Relaxed structures from a DFT study of S substituting for Al at the Σ3 (112)[1-10] symmetric tilt grain boundary in L12 Al3Sc

They can include metastable forms and reference structures, such as a clean host or a free molecule. Learned potentials proposed many of the starting structures, and made any amorphous part.

A slab (Al179SSc60, net moment 0.1 μB), relaxed in r2SCAN with the first 40 atoms held:
240
Lattice="11.5587 7.0782 0 -11.5587 7.0782 0 0 0 37.88" pbc="T T F"
Sc -2.837 4.815 17.928
Sc 2.929 4.818 17.918
Sc -2.837 11.892 17.928
Sc 2.929 11.896 17.918
Al -5.735 4.847 17.97
Al 0.047 4.75 18.023
Al 5.824 4.847 17.97
Al 0.047 11.828 18.023
Al -9.948 7.14 18.99
Al -1.516 7.138 18.99
Al 1.611 7.14 18.99
Al 10.043 7.139 18.99
Al -7.164 7.185 18.992
Al -4.304 7.18 18.992
Al 4.395 7.185 18.992
Al 7.255 7.18 18.992
Sc 0.047 2.251 20.009
Sc 0.047 9.329 20.009
Al -7.126 4.617 20.231
Al -4.346 4.615 20.234
Al 4.433 4.617 20.231
Al 7.213 4.615 20.234
Al -1.445 4.704 20.295
Al 1.534 4.707 20.292
Al -1.445 11.782 20.295
Al 1.534 11.785 20.292
Sc -2.911 2.212 20.728
Sc 2.998 2.212 20.741
Al -5.736 9.197 20.747
Al 5.823 9.198 20.747
Sc -2.911 9.29 20.728
Sc 2.998 9.29 20.741
Al -7.139 6.947 21.748
Al 4.42 6.946 21.748
Al -10.132 7.026 21.709
Al -1.352 7.026 21.714
Al 1.427 7.026 21.709
Al 10.207 7.026 21.714
Al -4.331 6.947 21.751
Al 7.228 6.947 21.751
Al -2.349 6.983 6.374
Al 8.881 7.111 6.518
Al 0.056 0.631 6.61
Al -5.306 6.781 6.594
Al 0.2 7.727 6.583
Al 5.993 7.22 6.773
Al 1.762 2.561 7.104
Al -7.239 8.856 7.074
Al 1.724 9.7 7.088
Al -1.691 2.528 7.182
S 5.804 3.671 7.203
Al -4.154 9.027 7.178
Al -1.638 9.589 7.158
Al 4.439 9.469 7.258
Al 7.264 9.495 7.325
Sc 0.056 4.961 7.484
Sc -0.131 12.06 7.49
Sc 3.369 4.718 7.975
Sc -3.343 11.812 7.982
Sc 3.013 11.907 8.041
Al -5.766 4.712 8.07
Sc -2.976 4.831 8.122
Al 1.643 7.138 8.743
Al -10.008 7.189 8.788
Al -1.412 7.193 8.879
Al 10.074 7.186 8.915
Al -7.117 7.12 9.022
Al 4.452 7.229 8.97
Al -4.297 7.168 9.083
Al 7.3 7.261 9.069
Al 2.966 2.437 9.691
Sc 0.065 2.474 9.661
Al -2.865 9.527 9.737
Sc 0.054 9.549 9.667
Al 2.949 9.518 9.687
Sc -5.74 9.611 9.698
Al -2.841 2.465 9.795
Sc 5.835 9.568 9.886
Al 1.503 4.862 10.413
Al -1.414 11.934 10.438
Al 1.422 11.952 10.446
Al -1.325 4.861 10.477
Al -7.212 4.829 10.612
Al -4.285 4.837 10.639
Al 4.385 4.843 10.619
Al 7.261 4.848 10.652
Al 0.047 0.126 11.373
Sc -8.65 7.195 11.444
Al 0.079 7.196 11.354
Sc 2.94 7.208 11.428
Al -5.743 7.213 11.454
Sc -2.814 7.186 11.46
Al 5.828 7.21 11.491
Sc 8.726 7.204 11.499
Al -1.369 2.487 12.25
Al 1.493 2.497 12.216
Al -1.388 9.563 12.228
Al 1.483 9.569 12.219
Al -7.175 9.547 12.275
Al -4.288 9.548 12.28
Al 4.37 9.548 12.317
Al 7.283 9.553 12.333
Sc 0.059 4.849 13.046
Al 2.924 4.826 13.047
Sc 0.041 11.923 13.041
Sc -5.737 4.843 13.1
Al -2.818 4.828 13.092
Sc 5.824 4.839 13.119
Al -2.831 11.892 13.066
Al 2.91 11.909 13.077
Al -10.076 7.215 13.931
Al -7.195 7.217 13.934
Al -4.274 7.216 13.942
Al -1.381 7.213 13.934
Al 1.488 7.213 13.924
Al 4.363 7.215 13.949
Al 10.175 7.212 13.946
Al 7.285 7.217 13.967
Al 0.05 2.481 14.799
Sc 2.937 2.484 14.823
Al -5.732 9.564 14.807
Sc -2.839 9.556 14.83
Al 0.046 9.554 14.79
Sc 2.931 9.561 14.839
Al 5.824 9.573 14.833
Sc -2.837 2.48 14.856
Al 1.475 4.847 15.548
Al 1.474 11.928 15.547
Al -1.38 4.85 15.554
Al -7.184 4.867 15.552
Al -4.28 4.867 15.557
Al 4.374 4.864 15.552
Al 7.278 4.858 15.56
Al -1.38 11.92 15.557
Sc -5.733 7.217 16.408
Sc 5.825 7.216 16.421
Sc 0.046 0.116 16.476
Al -8.612 7.221 16.456
Al -2.855 7.216 16.461
Sc 0.048 7.195 16.474
Al 2.948 7.219 16.457
Al 8.704 7.215 16.469
Al 1.544 2.396 17.449
Al -1.449 9.473 17.45
Al -1.449 2.395 17.46
Al 1.543 9.475 17.451
Al -7.155 9.506 17.557
Al -4.309 9.504 17.564
Al 4.404 9.507 17.561
Al 7.249 9.505 17.58
Al -2.857 4.577 22.625
Al 2.944 4.575 22.624
Al -2.857 11.656 22.625
Al 2.944 11.652 22.624
Sc -5.739 4.563 22.656
Sc 0.046 4.616 22.652
Sc 5.819 4.564 22.656
Sc 0.046 11.694 22.652
Al -1.382 2.222 23.289
Al 1.465 2.22 23.29
Al -4.291 9.28 23.349
Al -1.381 9.301 23.288
Al 1.465 9.298 23.291
Al -7.175 9.281 23.355
Al 4.384 9.28 23.356
Al 7.269 9.28 23.35
Sc -8.63 6.974 24.236
Al -5.73 6.966 24.233
Al 0.036 6.985 24.223
Sc 2.929 6.974 24.237
Al 5.828 6.966 24.233
Al 0.036 14.063 24.223
Sc -2.843 6.972 24.261
Sc 8.715 6.971 24.262
Al -7.177 4.61 25.111
Al -4.293 4.611 25.101
Al -1.399 4.612 25.089
Al 1.488 4.613 25.101
Al 4.381 4.61 25.11
Al 7.265 4.611 25.101
Al -1.399 11.69 25.089
Al 1.488 11.691 25.101
Al -2.841 2.235 25.895
Al 2.933 2.244 25.914
Sc 0.035 2.25 25.86
Sc -5.723 9.32 25.879
Al -2.841 9.313 25.895
Sc 0.035 9.328 25.861
Al 2.933 9.322 25.914
Sc 5.836 9.32 25.879
Al -10.111 6.968 26.728
Al -7.139 6.963 26.731
Al 1.448 6.968 26.729
Al 4.418 6.963 26.732
Al -4.29 6.959 26.797
Al -1.398 6.963 26.791
Al 7.269 6.959 26.797
Al 10.16 6.963 26.791
Sc -2.843 4.563 27.541
Sc -2.844 11.641 27.541
Al -5.717 4.586 27.65
Al 0.029 4.588 27.639
Sc 2.933 4.628 27.608
Al 5.842 4.586 27.649
Al 0.028 11.666 27.639
Sc 2.933 11.706 27.609
Al -1.379 2.227 28.45
Al 1.448 2.274 28.44
Al -7.138 9.353 28.442
Al 1.449 9.352 28.44
Al 4.42 9.352 28.442
Al -4.306 9.303 28.455
Al -1.379 9.305 28.45
Al 7.253 9.303 28.456
Al -8.625 7.115 28.989
Al 2.934 7.113 28.992
Al -2.844 6.848 29.329
Al 8.715 6.848 29.329
Sc -5.774 6.954 29.366
Sc 0.089 6.953 29.363
Sc 5.785 6.954 29.366
Sc 0.089 14.031 29.363
Al -7.056 4.49 30.185
Al -4.26 4.541 30.177
Al -1.425 4.543 30.18
Al 1.367 4.493 30.178
Al 4.5 4.491 30.185
Al 7.297 4.542 30.177
Al -1.426 11.62 30.18
Al 1.364 11.57 30.177
Sc -2.84 2.107 30.911
Sc 2.938 2.115 30.923
Al 0.013 2.34 30.922
Sc -2.841 9.186 30.911
Sc 2.938 9.195 30.923
Al -5.701 9.417 30.928
Al 0.012 9.417 30.923
Al 5.858 9.417 30.928
Al -8.632 6.217 31.4
Al 2.927 6.22 31.406

A slab (Al179SSc60, net moment 0.3 μB), relaxed in r2SCAN with the first 40 atoms held:
240
Lattice="11.5587 7.0782 0 -11.5587 7.0782 0 0 0 37.88" pbc="T T F"
Sc -2.837 4.815 17.928
Sc 2.929 4.818 17.918
Sc -2.837 11.892 17.928
Sc 2.929 11.896 17.918
Al -5.735 4.847 17.97
Al 0.047 4.75 18.023
Al 5.824 4.847 17.97
Al 0.047 11.828 18.023
Al -9.948 7.14 18.99
Al -1.516 7.138 18.99
Al 1.611 7.14 18.99
Al 10.043 7.139 18.99
Al -7.164 7.185 18.992
Al -4.304 7.18 18.992
Al 4.395 7.185 18.992
Al 7.255 7.18 18.992
Sc 0.047 2.251 20.009
Sc 0.047 9.329 20.009
Al -7.126 4.617 20.231
Al -4.346 4.615 20.234
Al 4.433 4.617 20.231
Al 7.213 4.615 20.234
Al -1.445 4.704 20.295
Al 1.534 4.707 20.292
Al -1.445 11.782 20.295
Al 1.534 11.785 20.292
Sc -2.911 2.212 20.728
Sc 2.998 2.212 20.741
Al -5.736 9.197 20.747
Al 5.823 9.198 20.747
Sc -2.911 9.29 20.728
Sc 2.998 9.29 20.741
Al -7.139 6.947 21.748
Al 4.42 6.946 21.748
Al -10.132 7.026 21.709
Al -1.352 7.026 21.714
Al 1.427 7.026 21.709
Al 10.207 7.026 21.714
Al -4.331 6.947 21.751
Al 7.228 6.947 21.751
S -1.645 11.231 5.874
Al -2.688 7.148 6.518
Al 8.858 7.324 6.496
Al 0.044 0.61 6.573
Al -5.52 7.106 6.691
Al 6.059 7.174 6.678
Al 1.632 2.604 7.104
Al -1.602 2.596 7.215
Al -7.161 9.403 7.231
Al -1.422 9.36 7.166
Al 4.377 9.37 7.216
Al -4.255 9.393 7.3
Al 1.632 9.505 7.334
Al 7.293 9.516 7.304
Sc -0.06 5.117 7.395
Sc 0.015 11.994 7.508
Al -5.749 4.717 7.968
Sc 3.002 4.813 8.03
Al 5.789 4.759 7.96
Sc -2.979 11.914 7.984
Sc 3.046 11.856 8.035
Sc -2.962 4.855 8.125
Al -9.994 7.202 8.75
Al 1.515 7.185 8.799
Al -7.156 7.191 8.927
Al 4.391 7.184 8.941
Al 10.133 7.201 8.886
Al -4.242 7.222 9.047
Al -1.412 7.167 8.966
Al 7.325 7.241 9.024
Al 2.946 2.445 9.688
Sc 0.062 2.495 9.681
Sc 0.062 9.538 9.735
Al -2.824 9.562 9.722
Al -2.85 2.48 9.776
Sc -5.726 9.548 9.838
Al 2.95 9.517 9.76
Sc 5.819 9.544 9.839
Al -1.363 4.863 10.515
Al 1.456 4.873 10.472
Al -1.364 11.948 10.451
Al 1.463 11.943 10.457
Al -7.189 4.835 10.575
Al -4.297 4.839 10.618
Al 4.37 4.835 10.564
Al 7.28 4.845 10.569
Al 0.058 0.133 11.366
Sc -8.628 7.203 11.418
Al 0.061 7.207 11.414
Sc 2.935 7.193 11.444
Al 5.824 7.193 11.442
Al -5.737 7.204 11.458
Sc -2.834 7.211 11.488
Sc 8.729 7.202 11.467
Al 1.485 2.488 12.23
Al -1.38 2.485 12.253
Al 4.38 9.546 12.305
Al -7.186 9.552 12.289
Al -4.284 9.56 12.304
Al -1.391 9.573 12.262
Al 1.489 9.564 12.258
Al 7.274 9.55 12.311
Sc 0.048 11.931 13.043
Sc -5.738 4.845 13.092
Al -2.827 4.828 13.092
Sc 0.051 4.846 13.062
Al 2.924 4.828 13.069
Sc 5.826 4.845 13.082
Al -2.829 11.91 13.077
Al 2.922 11.911 13.067
Al -10.071 7.214 13.925
Al -7.196 7.215 13.935
Al 1.486 7.213 13.94
Al 4.369 7.21 13.938
Al 7.282 7.213 13.946
Al 10.172 7.212 13.937
Al -4.279 7.217 13.952
Al -1.385 7.214 13.951
Sc -2.842 2.479 14.846
Al 0.048 2.477 14.796
Sc 2.934 2.481 14.831
Al -5.735 9.573 14.812
Sc -2.845 9.56 14.845
Al 0.047 9.562 14.805
Sc 2.939 9.562 14.84
Al 5.827 9.574 14.822
Al -7.186 4.872 15.547
Al 4.376 4.866 15.548
Al 1.476 11.932 15.546
Al -1.382 4.846 15.559
Al 1.477 4.849 15.551
Al -4.283 4.868 15.557
Al 7.276 4.868 15.553
Al -1.383 11.93 15.552
Sc -5.736 7.221 16.416
Sc 5.824 7.219 16.414
Sc 0.046 0.117 16.474
Al -8.612 7.218 16.452
Al -2.858 7.217 16.466
Sc 0.046 7.195 16.479
Al 2.948 7.218 16.457
Al 8.702 7.214 16.462
Al -1.45 2.395 17.454
Al 1.545 2.395 17.451
Al -1.45 9.474 17.456
Al 1.542 9.475 17.452
Al -7.156 9.507 17.561
Al -4.312 9.505 17.569
Al 4.403 9.506 17.563
Al 7.25 9.504 17.573
Al -2.857 4.576 22.625
Al 2.944 4.574 22.624
Al -2.857 11.654 22.625
Al 2.944 11.652 22.623
Sc -5.739 4.564 22.656
Sc 0.046 4.616 22.652
Sc 5.819 4.564 22.656
Sc 0.046 11.694 22.651
Al -1.382 2.222 23.288
Al 1.465 2.22 23.291
Al -4.29 9.28 23.35
Al -1.382 9.3 23.289
Al 1.465 9.298 23.291
Al 7.269 9.28 23.35
Al -7.175 9.281 23.356
Al 4.383 9.281 23.355
Sc -8.63 6.974 24.237
Al -5.73 6.966 24.233
Al 0.036 6.984 24.223
Sc 2.929 6.974 24.237
Al 5.829 6.965 24.233
Al 0.036 14.063 24.223
Sc -2.843 6.971 24.262
Sc 8.716 6.971 24.262
Al -7.177 4.61 25.11
Al -4.293 4.611 25.101
Al -1.399 4.611 25.089
Al 1.488 4.612 25.101
Al 4.382 4.61 25.11
Al 7.265 4.611 25.101
Al -1.399 11.69 25.089
Al 1.488 11.691 25.1
Al -2.841 2.235 25.895
Sc 0.035 2.249 25.861
Al 2.933 2.243 25.914
Sc -5.723 9.32 25.879
Al -2.841 9.313 25.895
Sc 0.035 9.328 25.861
Al 2.933 9.322 25.914
Sc 5.836 9.32 25.879
Al -10.11 6.968 26.728
Al -7.14 6.963 26.731
Al 1.448 6.968 26.728
Al 4.419 6.963 26.731
Al -4.29 6.959 26.797
Al -1.398 6.962 26.791
Al 7.269 6.959 26.797
Al 10.16 6.962 26.791
Sc -2.843 4.563 27.541
Sc -2.843 11.641 27.541
Al -5.717 4.586 27.649
Al 0.029 4.587 27.639
Sc 2.933 4.628 27.608
Al 5.842 4.586 27.65
Al 0.029 11.666 27.639
Sc 2.933 11.706 27.608
Al -1.379 2.226 28.45
Al 1.449 2.273 28.44
Al -1.379 9.305 28.45
Al -7.139 9.352 28.442
Al 1.449 9.352 28.44
Al 4.42 9.352 28.442
Al -4.305 9.303 28.455
Al 7.253 9.303 28.455
Al -8.625 7.113 28.991
Al 2.934 7.113 28.991
Al -2.844 6.848 29.329
Al 8.715 6.848 29.329
Sc -5.774 6.954 29.366
Sc 0.089 6.953 29.363
Sc 5.785 6.954 29.366
Sc 0.089 14.031 29.363
Al -7.058 4.491 30.185
Al -4.261 4.541 30.177
Al -1.426 4.542 30.18
Al 1.366 4.492 30.178
Al 4.502 4.49 30.185
Al 7.298 4.541 30.177
Al -1.426 11.62 30.18
Al 1.366 11.57 30.178
Sc -2.841 2.107 30.911
Sc 2.938 2.116 30.923
Al 0.013 2.339 30.922
Sc -2.84 9.185 30.911
Sc 2.938 9.194 30.922
Al -5.7 9.417 30.928
Al 0.013 9.417 30.922
Al 5.858 9.417 30.928
Al -8.632 6.219 31.404
Al 2.928 6.219 31.403

A slab (Al179SSc60, net moment 0.8 μB), relaxed in r2SCAN with the first 40 atoms held:
240
Lattice="11.5587 7.0782 0 -11.5587 7.0782 0 0 0 37.88" pbc="T T F"
Sc -2.837 4.815 17.928
Sc 2.929 4.818 17.918
Sc -2.837 11.892 17.928
Sc 2.929 11.896 17.918
Al -5.735 4.847 17.97
Al 0.047 4.75 18.023
Al 5.824 4.847 17.97
Al 0.047 11.828 18.023
Al -9.948 7.14 18.99
Al -1.516 7.138 18.99
Al 1.611 7.14 18.99
Al 10.043 7.139 18.99
Al -7.164 7.185 18.992
Al -4.304 7.18 18.992
Al 4.395 7.185 18.992
Al 7.255 7.18 18.992
Sc 0.047 2.251 20.009
Sc 0.047 9.329 20.009
Al -7.126 4.617 20.231
Al -4.346 4.615 20.234
Al 4.433 4.617 20.231
Al 7.213 4.615 20.234
Al -1.445 4.704 20.295
Al 1.534 4.707 20.292
Al -1.445 11.782 20.295
Al 1.534 11.785 20.292
Sc -2.911 2.212 20.728
Sc 2.998 2.212 20.741
Al -5.736 9.197 20.747
Al 5.823 9.198 20.747
Sc -2.911 9.29 20.728
Sc 2.998 9.29 20.741
Al -7.139 6.947 21.748
Al 4.42 6.946 21.748
Al -10.132 7.026 21.709
Al -1.352 7.026 21.714
Al 1.427 7.026 21.709
Al 10.207 7.026 21.714
Al -4.331 6.947 21.751
Al 7.228 6.947 21.751
Al -2.56 7.114 6.482
Al 8.999 7.114 6.482
Al 0.108 0.629 6.585
Al 0.108 7.707 6.584
Al -5.493 7.108 6.698
Al 6.064 7.108 6.699
Al 1.718 2.564 7.124
Al 1.717 9.642 7.124
Al -1.658 2.513 7.181
Al -7.132 9.4 7.236
Al 4.426 9.4 7.235
Al -1.657 9.592 7.181
Al -4.277 9.435 7.282
Al 7.281 9.435 7.281
Sc -0.049 4.975 7.474
Sc -0.049 12.055 7.474
Al -5.761 4.739 7.982
Al 5.798 4.739 7.983
Sc 3.022 4.819 8.02
Sc 3.021 11.897 8.019
Sc -2.985 4.816 8.106
Sc -2.984 11.895 8.106
Al -10.012 7.201 8.794
Al 1.546 7.201 8.794
Al -7.165 7.205 8.935
Al -1.416 7.204 8.916
Al 4.393 7.205 8.935
Al 10.142 7.204 8.917
Al -4.237 7.225 9.043
Al 7.322 7.225 9.043
Sc 0.057 2.498 9.682
Al 2.951 2.455 9.706
Al 2.95 9.534 9.706
Sc 0.058 9.576 9.682
Al -2.844 2.459 9.78
Sc -5.725 9.546 9.846
Al -2.844 9.538 9.78
Sc 5.834 9.546 9.845
Al -1.358 4.869 10.49
Al 1.458 4.877 10.46
Al -1.358 11.948 10.49
Al 1.458 11.955 10.46
Al -7.194 4.842 10.57
Al -4.293 4.839 10.613
Al 4.365 4.842 10.57
Al 7.266 4.839 10.613
Al 0.062 0.139 11.379
Sc -8.629 7.207 11.429
Al 0.062 7.217 11.379
Sc 2.93 7.207 11.429
Al -5.74 7.195 11.453
Sc -2.832 7.193 11.476
Al 5.819 7.195 11.453
Sc 8.727 7.193 11.476
Al 1.485 2.496 12.231
Al 1.485 9.574 12.231
Al -1.378 2.487 12.253
Al -7.184 9.548 12.297
Al -4.283 9.547 12.312
Al 4.374 9.548 12.297
Al 7.276 9.547 12.312
Al -1.378 9.565 12.253
Sc -5.737 4.84 13.089
Al -2.827 4.826 13.088
Al 2.92 4.834 13.066
Sc 5.821 4.84 13.09
Sc 0.05 4.854 13.052
Al -2.827 11.904 13.088
Sc 0.05 11.933 13.052
Al 2.92 11.913 13.066
Al -10.071 7.217 13.929
Al -7.194 7.213 13.937
Al -1.385 7.216 13.943
Al 1.487 7.217 13.929
Al 4.364 7.213 13.937
Al 10.173 7.215 13.943
Al -4.278 7.213 13.951
Al 7.28 7.213 13.95
Sc -2.842 2.479 14.846
Al 0.047 2.481 14.798
Sc 2.936 2.483 14.834
Al -5.735 9.572 14.82
Sc -2.842 9.557 14.847
Al 0.047 9.559 14.798
Sc 2.936 9.562 14.834
Al 5.823 9.572 14.819
Al -7.185 4.869 15.547
Al 1.477 4.852 15.547
Al 4.373 4.869 15.547
Al 1.477 11.931 15.547
Al -1.383 4.849 15.555
Al -4.282 4.866 15.556
Al 7.277 4.866 15.556
Al -1.383 11.927 15.555
Sc -5.735 7.219 16.415
Sc 5.824 7.218 16.415
Sc 0.047 0.117 16.475
Al -8.611 7.219 16.455
Al -2.857 7.215 16.464
Sc 0.047 7.195 16.475
Al 2.947 7.218 16.455
Al 8.701 7.215 16.464
Al -1.449 2.395 17.454
Al 1.544 2.396 17.451
Al -1.448 9.473 17.455
Al 1.544 9.474 17.45
Al -7.156 9.507 17.562
Al -4.309 9.504 17.574
Al 4.403 9.506 17.56
Al 7.25 9.503 17.572
Al -2.859 4.573 22.623
Sc 0.043 4.615 22.647
Al 2.944 4.581 22.622
Al -2.855 11.656 22.621
Al 2.945 11.653 22.627
Sc -5.741 4.566 22.662
Sc 5.821 4.563 22.653
Sc 0.048 11.695 22.655
Al -1.381 2.219 23.286
Al 1.469 2.221 23.29
Al -4.29 9.28 23.346
Al -1.373 9.298 23.282
Al 1.472 9.299 23.29
Al -7.176 9.282 23.353
Al 4.383 9.281 23.36
Al 7.262 9.279 23.352
Sc -8.627 6.973 24.239
Al -5.73 6.966 24.239
Sc -2.843 6.971 24.245
Al 0.045 6.984 24.225
Al 5.822 6.966 24.245
Al 0.04 14.062 24.226
Sc 2.929 6.978 24.263
Sc 8.716 6.971 24.258
Al -7.175 4.615 25.127
Al -4.299 4.611 25.102
Al -1.399 4.611 25.083
Al 1.487 4.612 25.091
Al 4.38 4.612 25.104
Al 7.263 4.613 25.092
Al -1.395 11.691 25.086
Al 1.495 11.693 25.109
Al -2.844 2.238 25.893
Sc 0.039 2.247 25.855
Al 2.932 2.241 25.896
Sc -5.728 9.327 25.867
Al -2.839 9.315 25.886
Sc 0.048 9.324 25.858
Al 2.932 9.334 25.919
Sc 5.825 9.316 25.893
Al -10.099 6.97 26.741
Al -7.125 6.965 26.759
Al -4.3 6.96 26.782
Al -1.403 6.972 26.763
Al 1.486 6.98 26.777
Al 4.378 6.971 26.79
Al 7.268 6.97 26.784
Al 10.167 6.966 26.787
Sc -2.837 4.568 27.53
Sc -2.847 11.665 27.516
Al 0.042 4.586 27.63
Sc 2.93 4.61 27.557
Al 0.023 11.669 27.636
Sc 2.926 11.691 27.64
Al -5.715 4.605 27.669
Al 5.827 4.593 27.658
Al -1.372 2.241 28.44
Al 1.451 2.284 28.422
Al -4.288 9.33 28.394
Al -1.393 9.327 28.448
Al -7.16 9.355 28.423
Al 1.455 9.318 28.456
Al 4.399 9.331 28.468
Al 7.253 9.323 28.454
Al -8.592 7.103 29.019
Al -2.814 6.877 29.226
Al 2.913 6.947 29.34
Al 8.739 6.883 29.317
Sc 0.039 6.97 29.293
Sc 5.822 6.978 29.317
Sc 0.1 14.058 29.375
Sc -5.696 7.035 29.507
Al 7.338 4.645 30.148
Al 1.269 11.551 30.146
Al -7.012 4.533 30.186
Al -4.241 4.534 30.158
Al -1.408 4.591 30.177
Al 1.456 4.599 30.181
Al 4.252 4.698 30.249
Al -1.456 11.607 30.169
Al -5.789 9.762 30.8
Sc -2.816 2.141 30.904
Sc 2.885 2.142 30.893
Al 0.035 2.427 30.905
Sc -2.989 9.127 30.924
Sc 2.929 9.33 30.928
Al -0.028 9.381 30.922
Al 5.858 9.417 30.921
Al -8.736 6.131 31.404
S -5.058 8.015 31.95
